Relaxed point defects in CdGeAs2 (I-42d)

Each is one defect in a periodic cell, named by the atoms that it adds and removes. Nearby atoms may have rearranged, and its site needn't be the most stable one. Unless it was free, the lattice is the bulk crystal's, which may come from another functional.

One interstitial Na atom (As24Cd12Ge12Na, charge -1), relaxed in r2SCAN:
49
Lattice="2.9909 -8.9726 -5.6466 2.9909 8.9726 -5.6466 8.9726 -2.9909 5.6466" pbc="T T T"
Cd 6.032 -0.179 -11.068
Cd 6.097 -2.889 -8.192
As 4.631 1.25 -7.174
As 4.459 -4.772 -7.026
As 7.622 -1.251 -6.914
Cd 3.047 -3.011 -5.666
Ge 6.021 -5.988 -5.641
Ge 11.934 -0.085 -5.566
Ge 6.016 0.018 -5.614
Cd 9.02 -3.041 -5.545
As 4.509 4.532 -4.34
As 4.691 -7.473 -4.214
As 13.229 -4.616 -4.167
As 7.329 -4.519 -4.164
As 4.686 -1.5 -4.229
As 7.288 1.565 -4.218
As 10.599 -1.495 -4.098
Cd 9.079 -6.057 -2.895
Cd 3.04 -5.905 -2.88
Cd 2.987 0.034 -2.883
Ge 5.881 3.089 -2.922
Ge 6.03 -8.931 -2.801
Ge 6.008 -2.99 -2.803
Ge 11.993 -3.043 -2.824
Cd 8.898 0.035 -2.752
As 7.334 4.567 -1.697
As 1.496 -1.633 -1.455
As 4.488 1.699 -1.472
As 10.411 1.756 -1.462
As 7.567 -7.655 -1.385
As 10.503 -4.356 -1.428
As 4.5 -4.303 -1.383
As 7.464 -1.675 -1.349
As 10.38 -10.573 -1.106
Cd 12.023 -0.143 -0.29
Ge 8.708 3.158 -0.194
Cd 6.031 -5.994 -0.004
Ge 2.955 -2.962 -0.034
Ge 9.031 -3.007 -0.03
Cd 6.001 0.116 -0.001
As 4.282 -1.399 1.321
As 10.297 -7.47 1.389
As 7.669 -4.452 1.393
As 10.306 -1.489 1.369
As 7.743 1.476 1.358
Na 10.5 1.47 1.413
Cd 6.008 -2.838 2.686
Ge 8.973 -5.977 2.789
Ge 8.731 -0.226 2.968

One interstitial Na atom (As48Cd24Ge24Na, charge +1), relaxed in r2SCAN:
97
Lattice="-8.9726 -8.9726 -5.6466 8.9726 -8.9726 -5.6466 5.9817 -5.9817 11.2932" pbc="T T T"
As 1.664 -16.449 -9.896
Cd -0.002 -14.967 -8.477
As 1.494 -13.305 -7.071
As -4.486 -13.286 -7.037
As 1.615 -19.164 -6.923
Cd 2.976 -14.975 -5.658
Ge -0.006 -11.99 -5.666
Ge 5.896 -11.899 -5.727
Cd -3.002 -8.992 -5.654
Ge -0.023 -17.915 -5.609
Cd 2.957 -8.961 -5.627
Cd 8.967 -8.99 -5.639
As 1.31 -10.505 -4.257
As -1.325 -7.489 -4.258
As 4.677 -7.503 -4.252
As 4.68 -19.43 -4.22
As 1.309 -16.433 -4.217
As -1.325 -13.467 -4.24
As 4.627 -13.465 -4.241
Na 7.633 -13.468 -4.238
As -4.677 -10.478 -4.232
As 7.306 -10.495 -4.22
Ge -0.021 -9.015 -2.866
Cd -2.993 -5.992 -2.859
Cd 3.046 -5.939 -2.881
Cd 2.955 -17.975 -2.839
Ge -0.008 -14.944 -2.807
Cd -2.989 -11.966 -2.836
Cd 2.975 -11.965 -2.812
Ge 5.984 -8.988 -2.81
Ge -5.957 -8.935 -2.836
Ge 5.894 -15.029 -2.747
Cd 9.139 -11.808 -2.615
As 1.617 -7.763 -1.562
As -1.503 -4.309 -1.455
As 4.501 -22.261 -1.408
As -1.501 -16.276 -1.412
As 4.427 -16.339 -1.356
As 1.489 -13.632 -1.402
As 7.467 -13.643 -1.38
As -1.492 -10.309 -1.413
As 4.506 -10.329 -1.405
As 7.476 -7.654 -1.417
As -4.465 -7.633 -1.42
Cd 0.162 -6.153 -0.222
Cd 5.987 -17.992 0.024
Ge 8.979 -14.972 0.007
Ge 2.962 -14.949 0.029
Cd -5.925 -12.007 0.048
Cd -0.001 -11.971 0.01
Cd 5.982 -11.97 0.036
Ge -2.984 -8.974 -0.012
Ge 3.013 -9.017 0.009
Cd 5.986 -5.997 0.005
Ge 2.966 -2.991 0.001
As 4.297 -19.457 1.426
As 1.649 -16.455 1.424
As 7.632 -16.452 1.404
As -1.678 -13.461 1.402
As 4.301 -13.465 1.425
As 10.283 -13.458 1.408
As 1.659 -10.473 1.418
As 7.649 -10.466 1.427
As -1.666 -7.462 1.393
As 4.299 -7.481 1.401
As 1.622 -4.494 1.406
Ge 8.946 -17.963 2.799
Ge 2.979 -17.947 2.83
Cd 5.969 -14.963 2.831
Cd -0.014 -14.947 2.822
Cd 11.986 -14.93 2.801
Ge -2.979 -11.968 2.829
Ge 2.983 -11.965 2.833
Ge 8.971 -11.965 2.834
Cd -0.009 -8.97 2.818
Cd 5.969 -8.967 2.828
Ge 2.972 -5.99 2.816
As 4.481 -16.638 4.232
As 10.411 -16.571 4.173
As 1.493 -13.295 4.233
As 7.469 -13.288 4.227
As 10.461 -10.657 4.248
As -1.49 -10.646 4.227
As 4.48 -10.643 4.23
As 1.493 -7.313 4.233
As 4.485 -4.669 4.207
Ge 0 -11.968 5.636
Ge 5.975 -11.968 5.634
Ge 11.971 -11.977 5.644
Cd 2.987 -8.983 5.64
Cd 8.966 -8.972 5.643
Ge 5.973 -5.982 5.639
As 1.314 -10.473 7.045
As 7.293 -10.473 7.045
As 4.651 -7.48 7.041
Ge 5.987 -8.961 8.449
As 7.469 -7.65 9.872

One interstitial C atom (As24CCd12Ge12, charge +2), relaxed in r2SCAN:
49
Lattice="2.9909 -8.9726 -5.6466 2.9909 8.9726 -5.6466 8.9726 -2.9909 5.6466" pbc="T T T"
Cd 6.02 -3.064 -8.351
Cd 5.616 3.481 -8.062
As 7.514 -1.203 -7.186
As 4.483 1.278 -7.081
As 4.587 -4.809 -6.938
Cd 8.908 -2.975 -5.765
Cd 3.118 -3.037 -5.651
Ge 6.036 -0.002 -5.683
Ge 11.934 -0.023 -5.685
Cd 3.014 3.021 -5.657
Cd 9.047 2.98 -5.569
Ge 6.079 -6.187 -5.526
As 4.709 -1.483 -4.255
As 10.598 -1.52 -4.298
C 5.208 -7.461 -4.224
As 3.405 -7.416 -4.244
As 7.319 -4.505 -4.239
As 7.3 1.52 -4.25
As 4.661 4.499 -4.225
As 13.202 -4.641 -4.122
Ge 6.031 -8.78 -2.931
Ge 11.92 -2.989 -2.864
Cd 8.992 0.034 -2.881
Cd 3.059 0.052 -2.872
Cd 9.045 -5.905 -2.83
Ge 6.016 -2.982 -2.844
Ge 5.978 2.985 -2.825
Cd 8.934 6.06 -2.765
As 1.592 -1.704 -1.515
As 7.578 -1.696 -1.47
As 10.564 -10.275 -1.363
As 7.534 -7.571 -1.429
As 10.547 -4.339 -1.363
As 4.582 1.578 -1.378
As 10.47 1.663 -1.423
As 7.476 4.302 -1.418
As 4.588 -4.258 -1.307
Cd 11.674 5.474 -0.272
Ge 3.018 -2.954 0.048
Ge 9.022 -3.003 -0.016
Cd 6.116 -0.093 -0.028
Ge 8.918 2.919 -0.012
As 10.202 -7.387 1.32
As 7.626 -4.382 1.445
As 10.348 -1.495 1.379
As 4.322 -1.397 1.407
As 7.646 1.445 1.463
Ge 8.909 -5.941 2.792
Ge 9.067 -0.011 2.82

One interstitial C atom (As24CCd12Ge12, charge +4), loosely relaxed in r2SCAN:
49
Lattice="2.9909 -8.9726 -5.6466 2.9909 8.9726 -5.6466 8.9726 -2.9909 5.6466" pbc="T T T"
Cd 6.021 -0.005 -11.213
Ge 8.964 -0.036 -8.486
Cd 5.917 -2.935 -8.385
Cd 6.046 2.955 -8.438
As 4.539 1.28 -7.075
As 4.49 -4.682 -7.042
As 7.482 -1.308 -7.04
Ge 5.954 -5.977 -5.618
Cd 8.997 -2.86 -5.592
Ge 6.045 0.015 -5.611
Ge 11.933 -0.018 -5.636
Cd 3.483 2.802 -5.345
As 7.266 -4.401 -4.321
As 4.646 -1.493 -4.291
As 4.685 -7.487 -4.214
As 13.288 -4.42 -4.162
As 7.347 1.553 -4.17
As 10.621 -1.405 -4.124
As 4.709 4.653 -4.115
Ge 5.9 -3.025 -2.867
Ge 11.933 -2.953 -2.809
Ge 6.041 3.083 -2.801
Cd 8.68 -5.821 -2.708
Cd 3.21 -0.005 -2.733
Cd 8.877 -0.033 -2.731
As 10.473 -4.362 -1.47
As 7.492 -7.711 -1.442
As 4.493 -4.354 -1.398
As 7.344 -1.708 -1.435
As 1.502 -1.622 -1.423
As 4.507 1.791 -1.404
As 7.456 4.494 -1.422
As 10.404 -10.407 -1.301
As 10.375 1.581 -1.001
Ge 8.881 -3.073 -0.158
Cd 6.015 -6.029 -0.028
Cd 11.988 -5.971 -0.05
Ge 3.04 -2.977 -0.048
Cd 5.848 0.001 -0.039
Ge 8.89 3.267 0.009
C 9.521 0.407 0.227
As 8.012 1.209 1.117
As 10.065 -1.259 1.155
As 10.395 -7.572 1.362
As 7.67 -4.518 1.394
As 4.313 -1.498 1.407
Ge 9.314 -5.866 2.549
Cd 6.02 -2.959 2.74
Ge 8.908 -0.092 3.064

One interstitial C atom (As24CCd12Ge12), loosely relaxed in r2SCAN:
49
Lattice="2.9909 -8.9726 -5.6466 2.9909 8.9726 -5.6466 8.9726 -2.9909 5.6466" pbc="T T T"
Cd 6.019 -3.101 -8.333
As 7.514 -1.174 -7.284
As 4.511 1.384 -7.136
As 4.594 -4.806 -6.884
Cd 8.951 -2.842 -5.821
Ge 6.041 0.054 -5.759
Cd 3.131 -2.99 -5.661
Cd 2.996 2.974 -5.645
Ge 6.144 -6.097 -5.414
C 5.344 -7.454 -4.258
As 7.444 -4.376 -4.259
As 10.633 -1.477 -4.285
As 4.734 -1.423 -4.27
As 7.334 1.524 -4.28
As 3.52 -7.454 -4.249
As 4.664 4.467 -4.236
As 13.079 -4.757 -4.036
Ge 6.089 -8.845 -3.117
Ge 6.057 -2.945 -2.876
Cd 9.005 0.047 -2.88
Cd 9.034 -5.897 -2.788
Cd 2.654 -5.48 -2.788
Ge 11.934 -2.96 -2.839
Cd 3.042 0.037 -2.809
Ge 5.989 2.964 -2.829
Ge 11.833 3.075 -2.821
Cd 8.98 6.019 -2.681
As 7.509 -7.649 -1.503
As 4.553 -4.307 -1.473
As 7.573 -1.661 -1.457
As 1.534 -1.692 -1.438
As 10.435 1.668 -1.369
As 7.453 4.274 -1.374
As 10.574 -10.352 -1.253
As 10.535 -4.287 -1.346
As 4.565 1.623 -1.349
Ge 8.959 -8.965 -0.049
Cd 6.038 -5.996 -0.048
Ge 3.039 -3.043 -0.015
Ge 8.989 -2.99 0.018
Cd 6.044 -0.118 -0.022
Ge 8.827 2.854 0.056
Cd 11.715 5.408 0.061
As 10.088 -7.224 1.257
As 7.552 -4.389 1.425
As 4.383 -1.577 1.392
As 10.315 -1.499 1.437
As 7.571 1.36 1.521
Ge 9.028 -0.052 2.917

One interstitial C atom (As24CCd12Ge12, charge -2), loosely relaxed in r2SCAN:
49
Lattice="2.9909 -8.9726 -5.6466 2.9909 8.9726 -5.6466 8.9726 -2.9909 5.6466" pbc="T T T"
Cd 5.723 2.997 -8.318
Cd 5.877 -3.22 -8.215
As 7.441 -1.127 -7.369
As 4.357 1.308 -6.901
As 4.533 -4.977 -6.699
Cd 9.006 -2.7 -5.949
Ge 6.036 0.002 -5.71
Cd 3.103 -3.065 -5.526
Cd 2.924 3.086 -5.514
Ge 6.38 -6.039 -5.372
As 3.688 -7.104 -4.775
As 7.646 -4.273 -4.291
As 10.649 -1.485 -4.256
As 7.407 1.508 -4.338
As 4.764 -1.478 -4.205
As 4.682 4.516 -4.17
C 5.469 -7.124 -4.082
As 13.179 -4.679 -4.065
Ge 6.025 -8.646 -3.089
Ge 6.09 -3.045 -2.876
Ge 6.031 2.917 -2.891
Ge 11.85 3.042 -2.868
Cd 8.763 6.018 -2.905
Cd 9.075 -5.927 -2.802
Ge 11.929 -3.012 -2.79
Cd 3.006 -0.014 -2.779
Cd 8.988 0.004 -2.845
As 7.56 -7.636 -1.469
As 4.494 -4.365 -1.525
As 10.331 -10.438 -1.431
As 1.47 -1.721 -1.434
As 7.544 -1.701 -1.428
As 4.601 1.624 -1.433
As 10.42 1.688 -1.389
As 7.434 4.285 -1.417
As 10.539 -4.361 -1.291
Cd 6.062 -5.96 -0.131
Ge 2.995 -3.062 -0.079
Ge 9.002 -8.982 -0.023
Ge 8.987 -3.009 0.034
Cd 6.036 -0.083 -0.024
Ge 8.871 2.934 0.038
Cd 11.744 5.639 0.025
As 4.228 -1.467 1.297
As 10.208 -7.421 1.448
As 7.537 -4.401 1.426
As 10.287 -1.51 1.474
As 7.623 1.395 1.474
Ge 8.944 -0.1 2.961

One interstitial C atom (As24CCd12Ge12, charge -4), loosely relaxed in r2SCAN:
49
Lattice="2.9909 -8.9726 -5.6466 2.9909 8.9726 -5.6466 8.9726 -2.9909 5.6466" pbc="T T T"
Ge 8.995 -0.051 -8.486
Cd 5.777 3.125 -8.426
Cd 6.117 -2.795 -8.233
As 4.557 -4.681 -7.058
As 7.824 -1.428 -6.86
As 4.347 1.531 -6.82
Cd 9.446 -3.3 -5.824
Ge 6.092 0.04 -5.776
Cd 8.77 2.892 -5.666
Ge 5.771 6.03 -5.737
Ge 5.964 -6.039 -5.589
Cd 3.021 8.942 -5.636
As 3.925 4.762 -4.617
As 4.745 -1.478 -4.352
As 7.344 -4.421 -4.347
As 10.53 -1.423 -4.274
As 4.573 -7.452 -4.103
As 7.137 1.545 -4.136
As 13.378 -4.279 -3.925
Cd 8.978 -5.899 -2.862
Ge 5.972 -2.988 -2.881
Ge 11.937 -2.726 -2.755
Cd 3.367 0.083 -2.76
Cd 8.944 0.236 -2.786
Ge 5.971 3.38 -2.845
Cd 8.973 5.909 -2.831
As 11.195 1.063 -1.756
As 1.567 -1.482 -1.593
As 7.451 -7.589 -1.469
As 10.465 -4.183 -1.46
As 7.429 -1.554 -1.512
As 4.4 -4.245 -1.409
As 7.966 3.943 -1.361
As 10.397 -10.315 -1.345
As 4.649 1.817 -1.317
Cd 12.039 -5.887 -0.163
Ge 8.81 -2.982 -0.098
Ge 8.912 -8.926 -0.026
Cd 6.005 0.022 0.08
C 11.131 1.722 0.06
Ge 9.525 2.868 0.321
Cd 11.496 -0.568 0.533
As 10.346 -7.352 1.183
As 7.521 -4.547 1.213
As 4.283 -1.555 1.377
As 7.743 1.557 1.479
As 9.884 -1.952 1.895
Ge 8.973 -5.911 2.661
Ge 8.892 0.018 2.936

One interstitial C atom (As24CCd12Ge12, charge -3, atomic moments summing to 0.5 μB), loosely relaxed in r2SCAN:
49
Lattice="2.9909 -8.9726 -5.6466 2.9909 8.9726 -5.6466 8.9726 -2.9909 5.6466" pbc="T T T"
Cd 5.82 -2.71 -8.076
As 4.546 -4.772 -7.001
As 4.708 1.333 -7.031
As 7.725 -1.414 -6.921
Cd 9.387 -3.253 -5.755
Cd 3.151 -2.895 -5.761
Ge 6.074 -6.104 -5.622
Ge 6.16 -0.048 -5.635
Cd 8.919 2.976 -5.625
Ge 5.774 5.806 -5.579
Cd 3.011 8.882 -5.642
Cd 3.598 2.557 -5.081
As 3.331 5.085 -4.686
As 7.39 -4.457 -4.343
As 10.553 -1.378 -4.262
As 4.666 -7.522 -4.198
As 4.716 -1.439 -4.23
As 7.192 1.606 -4.172
As 13.231 -4.205 -3.94
Ge 5.63 3.218 -3.046
Cd 3.08 -5.859 -2.856
Ge 6.024 -3.013 -2.869
Ge 6.047 -9.018 -2.837
Cd 8.947 -5.902 -2.771
Cd 2.955 0.047 -2.802
Cd 8.885 0.187 -2.801
Cd 8.851 5.924 -2.776
Ge 11.886 -2.703 -2.706
As 11.015 1.114 -1.642
As 1.51 -1.688 -1.494
As 7.67 3.937 -1.508
As 10.464 -10.372 -1.423
As 7.481 -7.63 -1.4
As 4.519 -4.237 -1.383
As 10.49 -4.213 -1.374
As 7.512 -1.655 -1.439
As 4.558 1.612 -1.414
C 10.738 2.119 -0.07
Ge 9.013 -8.976 -0.046
Ge 8.919 -3.011 0.032
Cd 6.04 -0.011 0.058
Ge 9.125 3.109 0.317
As 10.453 -7.437 1.209
As 7.625 -4.521 1.439
As 4.278 -1.543 1.356
As 10.242 -1.474 1.376
As 7.651 1.555 1.539
Ge 9.079 -6.077 2.692
Ge 8.966 -0.015 2.846

One interstitial C atom (As24CCd12Ge12, charge -1, atomic moments summing to 0.5 μB), loosely relaxed in r2SCAN:
49
Lattice="2.9909 -8.9726 -5.6466 2.9909 8.9726 -5.6466 8.9726 -2.9909 5.6466" pbc="T T T"
Cd 5.988 -3.156 -8.315
Cd 5.696 3.069 -8.204
As 7.456 -1.127 -7.339
As 4.327 1.296 -6.911
As 4.604 -4.854 -6.845
Cd 8.974 -2.745 -5.903
Ge 6.006 0.004 -5.716
Cd 3.103 -3.076 -5.569
Ge 6.316 -6.066 -5.481
As 3.629 -7.081 -4.696
C 5.43 -7.309 -4.279
As 7.56 -4.331 -4.296
As 10.635 -1.485 -4.265
As 7.374 1.496 -4.33
As 4.738 -1.487 -4.221
As 4.701 4.49 -4.234
As 13.116 -4.722 -4.033
Ge 6.049 -8.714 -3.097
Ge 6.067 -3.031 -2.878
Cd 8.983 0.008 -2.856
Ge 6.045 2.949 -2.893
Cd 9.07 -5.92 -2.814
Ge 11.9 -3.013 -2.796
Cd 3.005 -0.017 -2.787
Ge 11.867 3.051 -2.831
Cd 8.863 6.044 -2.821
As 7.558 -7.63 -1.485
As 4.516 -4.339 -1.467
As 4.621 1.615 -1.452
As 10.422 -10.386 -1.37
As 1.461 -1.671 -1.386
As 7.547 -1.709 -1.441
As 10.412 1.687 -1.395
As 7.445 4.304 -1.414
As 10.518 -4.355 -1.293
Cd 6.067 -5.986 -0.086
Ge 3.01 -3.015 -0.062
Ge 8.993 -8.961 -0.007
Ge 8.98 -3.012 0.035
Cd 6.055 -0.09 -0.038
Ge 8.852 2.919 0.029
Cd 11.874 0.081 0.109
Cd 11.73 5.605 0.165
As 4.291 -1.475 1.334
As 7.553 -4.416 1.438
As 10.222 -7.401 1.457
As 10.288 -1.513 1.472
As 7.616 1.385 1.474
Ge 8.981 -0.072 2.942

One interstitial C atom (As24CCd12Ge12, charge +1, atomic moments summing to 0.5 μB), relaxed in r2SCAN:
49
Lattice="2.9909 -8.9726 -5.6466 2.9909 8.9726 -5.6466 8.9726 -2.9909 5.6466" pbc="T T T"
Cd 6.013 -3.078 -8.341
Cd 5.606 3.425 -8.163
As 7.511 -1.182 -7.233
As 4.452 1.322 -7.043
As 4.581 -4.81 -6.919
Cd 8.941 -2.898 -5.791
Cd 3.111 -3.022 -5.653
Ge 6.036 0.024 -5.71
Ge 6.128 -6.13 -5.486
As 3.5 -7.424 -4.26
As 7.388 -4.435 -4.255
As 4.72 -1.465 -4.265
As 10.623 -1.502 -4.277
As 7.318 1.516 -4.254
C 5.312 -7.454 -4.242
As 4.661 4.491 -4.227
As 13.173 -4.678 -4.1
Ge 6.077 -8.816 -3.009
Ge 6.028 -2.976 -2.861
Cd 3.061 0.043 -2.851
Cd 9 0.032 -2.871
Cd 9.036 -5.904 -2.81
Ge 11.937 -2.986 -2.844
Ge 5.987 2.984 -2.831
Ge 11.877 3.05 -2.845
Cd 8.942 6.024 -2.766
As 7.534 -7.61 -1.453
As 1.564 -1.69 -1.488
As 7.569 -1.689 -1.467
As 10.524 -10.311 -1.355
As 4.56 -4.285 -1.38
As 10.538 -4.319 -1.357
As 4.581 1.603 -1.376
As 10.45 1.676 -1.403
As 7.468 4.296 -1.4
Cd 11.669 5.489 -0.171
Ge 8.961 -8.982 -0.024
Cd 6.038 -6.005 0.015
Ge 3.017 -2.988 0.014
Ge 9.004 -3.002 -0.005
Cd 6.093 -0.092 -0.034
Cd 11.944 0.03 0.027
Ge 8.883 2.903 0.022
As 10.182 -7.335 1.325
As 7.593 -4.403 1.422
As 4.353 -1.474 1.382
As 10.32 -1.507 1.417
As 7.614 1.417 1.485
Ge 9.036 -0.033 2.861

One interstitial C atom (As24CCd12Ge12, charge +3, atomic moments summing to 0.6 μB), loosely relaxed in r2SCAN:
49
Lattice="2.9909 -8.9726 -5.6466 2.9909 8.9726 -5.6466 8.9726 -2.9909 5.6466" pbc="T T T"
Cd 5.998 -3.164 -8.463
Ge 8.93 0.023 -8.453
Cd 5.919 3.058 -8.427
As 7.411 -1.361 -7.15
As 4.492 1.309 -7.059
As 4.418 -4.659 -7.004
C 8.571 -5.541 -6.056
Cd 9.151 -2.552 -5.684
Ge 5.998 -0.021 -5.708
Ge 5.948 5.957 -5.662
Ge 5.777 -6.064 -5.595
Cd 2.996 -2.906 -5.599
Cd 14.882 -3.052 -5.534
As 7.603 -4.655 -4.654
As 7.487 1.395 -4.431
As 4.665 4.412 -4.306
As 4.784 -1.51 -4.215
As 4.537 -7.508 -4.143
As 13.28 -4.584 -4.148
As 10.774 -1.394 -4.112
Ge 6.134 2.876 -3.158
Cd 2.867 -0.276 -2.965
Cd 9.083 -6.031 -2.805
Ge 11.993 -3.041 -2.78
Cd 8.955 -0.024 -2.778
Ge 11.932 3.009 -2.787
Ge 6.051 -2.972 -2.731
As 7.475 -7.624 -1.439
As 4.48 -4.278 -1.426
As 10.427 -4.293 -1.382
As 10.442 1.66 -1.418
As 10.467 -10.31 -1.288
As 1.432 -1.669 -1.326
As 7.503 -1.634 -1.329
As 4.739 1.954 -1.285
As 7.229 4.076 -1.245
Cd 6.054 -5.88 -0.094
Cd 11.94 -0.026 -0.063
Ge 9.009 -8.881 0.016
Ge 8.972 -2.977 0.097
Cd 5.954 -0.076 0.11
Ge 9.005 2.869 0.097
As 10.301 -7.384 1.438
As 4.21 -1.496 1.425
As 7.594 -4.465 1.488
As 10.363 -1.49 1.459
As 7.686 1.371 1.474
Cd 6.014 -2.79 2.771
Ge 8.99 -0.098 2.91

One interstitial N atom (As24Cd12Ge12N, charge -3), loosely relaxed in r2SCAN:
49
Lattice="2.9909 -8.9726 -5.6466 2.9909 8.9726 -5.6466 8.9726 -2.9909 5.6466" pbc="T T T"
Cd 5.903 -3.097 -8.504
Cd 5.95 2.964 -8.495
Ge 8.947 -0.05 -8.45
As 7.445 -1.394 -7.068
As 4.42 1.385 -7.004
As 4.56 -4.664 -6.823
Cd 9.062 -3.092 -5.807
Ge 11.946 -0.092 -5.709
Ge 5.938 -0.011 -5.693
Cd 2.981 -2.956 -5.61
Cd 8.932 2.997 -5.6
Ge 6.026 -6.028 -5.543
As 10.527 -1.484 -4.27
As 7.227 1.493 -4.259
As 4.752 4.512 -4.256
As 4.647 -7.54 -4.224
As 7.374 -4.478 -4.218
As 4.648 -1.475 -4.189
As 13.3 -4.322 -4.134
Cd 8.861 -0.012 -2.907
Cd 8.938 -6.03 -2.772
Ge 5.998 -3.011 -2.849
Ge 11.903 -2.891 -2.835
Cd 2.928 -0.028 -2.76
Ge 6.039 3.073 -2.805
Cd 8.925 5.961 -2.585
As 10.455 1.641 -1.651
As 10.498 -10.121 -1.566
As 4.463 1.702 -1.455
As 7.413 -7.669 -1.362
As 4.477 -4.312 -1.449
As 10.458 -4.319 -1.428
As 7.449 -1.672 -1.404
As 1.422 -1.677 -1.349
As 7.595 4.107 -1.292
Cd 11.788 -11.826 -0.085
Ge 3.035 -2.961 0.003
Ge 8.93 -3.044 -0.011
Cd 5.918 0.026 -0.02
Cd 11.875 0.182 0.022
Ge 9.411 2.637 0.352
As 10.27 -7.502 1.346
As 10.342 -1.613 1.325
As 7.586 -4.457 1.438
As 4.364 -1.5 1.448
As 7.545 1.478 1.413
N 10.563 1.546 1.411
Ge 9.461 0.402 2.447
Ge 8.977 -5.981 2.736

One interstitial N atom (As24Cd12Ge12N, charge +1), loosely relaxed in r2SCAN:
49
Lattice="2.9909 -8.9726 -5.6466 2.9909 8.9726 -5.6466 8.9726 -2.9909 5.6466" pbc="T T T"
Cd 6.079 -2.94 -8.532
Ge 9.105 -0.216 -8.291
As 4.482 -4.494 -7.151
As 4.657 1.32 -7.166
As 7.532 -1.471 -6.901
Cd 3.001 -2.92 -5.652
Cd 3.076 2.941 -5.732
Ge 5.873 -5.736 -5.613
Ge 6.032 -0.026 -5.63
Cd 8.972 2.954 -5.604
Ge 5.997 5.902 -5.642
Cd 9.064 -3.122 -5.524
N 4.493 -6.594 -4.677
As 13.208 -4.594 -4.222
As 10.672 -1.49 -4.225
As 4.631 -1.438 -4.192
As 7.29 1.494 -4.181
As 4.659 4.434 -4.239
As 7.293 -4.456 -4.123
As 4.34 -8.224 -4.002
Cd 3.077 -5.813 -2.995
Ge 12.01 -2.976 -2.853
Cd 9.024 -5.96 -2.785
Ge 5.999 -2.907 -2.792
Cd 8.985 -0.001 -2.823
Cd 2.981 0.084 -2.783
Ge 5.935 2.962 -2.76
Cd 9.005 5.92 -2.834
As 10.462 -10.264 -1.471
As 7.512 -7.653 -1.388
As 4.553 -4.318 -1.415
As 10.491 -4.24 -1.404
As 1.549 -1.691 -1.407
As 7.472 -1.597 -1.359
As 10.494 1.639 -1.41
As 7.5 4.27 -1.406
As 4.374 1.733 -1.275
Cd 11.627 5.732 -0.252
Ge 8.991 -8.985 0.002
Ge 8.973 -2.953 0.002
Cd 5.915 0.029 0.03
Ge 8.932 2.896 -0.005
As 10.28 -7.42 1.358
As 7.676 -4.491 1.398
As 4.35 -1.587 1.409
As 10.334 -1.461 1.383
As 7.61 1.458 1.432
Ge 8.972 -5.981 2.821
Ge 9.023 0.032 2.809

One interstitial N atom (As24Cd12Ge12N, charge +3), loosely relaxed in r2SCAN:
49
Lattice="2.9909 -8.9726 -5.6466 2.9909 8.9726 -5.6466 8.9726 -2.9909 5.6466" pbc="T T T"
As 6.694 1.085 -9.338
Cd 5.963 -3.136 -8.318
Cd 5.568 3.289 -8.132
As 7.237 -0.707 -7.713
As 4.522 -4.869 -6.881
As 4.258 1.356 -6.938
Ge 5.969 0.131 -5.7
Cd 3.065 -3.044 -5.645
Ge 6.041 -6.246 -5.472
Cd 9.096 -3.282 -5.458
As 4.726 -1.475 -4.338
As 10.593 -1.469 -4.273
As 7.238 -4.551 -4.187
As 7.293 1.559 -4.243
As 4.672 4.542 -4.188
N 5.442 -7.557 -4.139
As 13.25 -4.6 -4.14
Ge 6.419 -8.828 -3.024
Ge 5.964 -2.967 -2.855
Cd 3.062 0.022 -2.904
Cd 8.977 0.076 -2.868
Cd 9.063 -5.927 -2.831
Ge 11.902 -3.006 -2.843
Ge 5.94 2.99 -2.805
As 7.597 -1.735 -1.543
As 1.531 -1.628 -1.484
As 7.509 4.313 -1.475
As 10.449 -10.264 -1.428
As 7.594 -7.546 -1.373
As 10.529 -4.35 -1.375
As 4.495 -4.29 -1.409
As 4.555 1.559 -1.367
As 10.45 1.718 -1.437
Cd 11.667 5.726 -0.25
Cd 6.238 -0.041 -0.126
Ge 8.987 -8.975 -0.005
Cd 5.983 -5.955 0.001
Ge 2.978 -2.957 -0.023
Ge 9.011 -3.018 -0.038
Ge 8.935 2.975 -0.015
Cd 11.852 0.167 0.111
As 4.476 -1.489 1.235
As 10.225 -7.389 1.38
As 7.62 -4.426 1.382
As 10.3 -1.512 1.406
As 7.67 1.481 1.439
Ge 8.921 -5.91 2.791
Cd 5.991 -2.947 2.799
Ge 9.008 -0.031 2.832

One interstitial N atom (As24Cd12Ge12N, charge -2, atomic moments summing to 0.7 μB), loosely relaxed in r2SCAN:
49
Lattice="2.9909 -8.9726 -5.6466 2.9909 8.9726 -5.6466 8.9726 -2.9909 5.6466" pbc="T T T"
Cd 5.889 -3.055 -8.53
Ge 8.943 -0.042 -8.468
Cd 5.959 2.962 -8.5
As 7.442 -1.398 -7.078
As 4.443 1.369 -7.012
As 4.517 -4.636 -6.868
Cd 9.057 -3.081 -5.778
Ge 11.957 -0.102 -5.706
Ge 5.959 -0.014 -5.684
Ge 6.02 -6.006 -5.593
Cd 8.941 3.002 -5.6
Cd 2.967 3.14 -5.593
As 10.559 -1.498 -4.251
As 4.652 -7.521 -4.248
As 7.352 -4.475 -4.233
As 13.296 -4.315 -4.177
As 4.65 -1.474 -4.2
As 7.258 1.485 -4.241
As 4.768 4.517 -4.218
Cd 8.889 -0.03 -2.871
Cd 8.898 -6.033 -2.765
Ge 5.985 -3.013 -2.847
Ge 11.903 -2.921 -2.803
Cd 2.944 -0.023 -2.766
Ge 6.069 3.057 -2.791
Cd 8.939 5.969 -2.599
As 10.507 -10.129 -1.568
As 10.485 1.612 -1.591
As 4.471 1.707 -1.467
As 7.405 -7.689 -1.351
As 4.476 -4.323 -1.444
As 10.43 -4.325 -1.42
As 1.441 -1.679 -1.36
As 7.433 -1.67 -1.402
As 7.613 4.132 -1.284
Cd 11.833 -11.828 -0.116
Cd 11.928 -5.927 0.047
Ge 3.036 -2.971 0
Ge 8.914 -3.031 -0.009
Cd 5.893 0.016 -0.02
Ge 9.338 2.686 0.325
As 10.34 -1.597 1.326
As 10.273 -7.514 1.351
As 7.515 1.481 1.409
N 10.535 1.573 1.398
As 7.596 -4.465 1.455
As 4.353 -1.509 1.451
Ge 9.407 0.38 2.441
Ge 8.99 -5.994 2.755
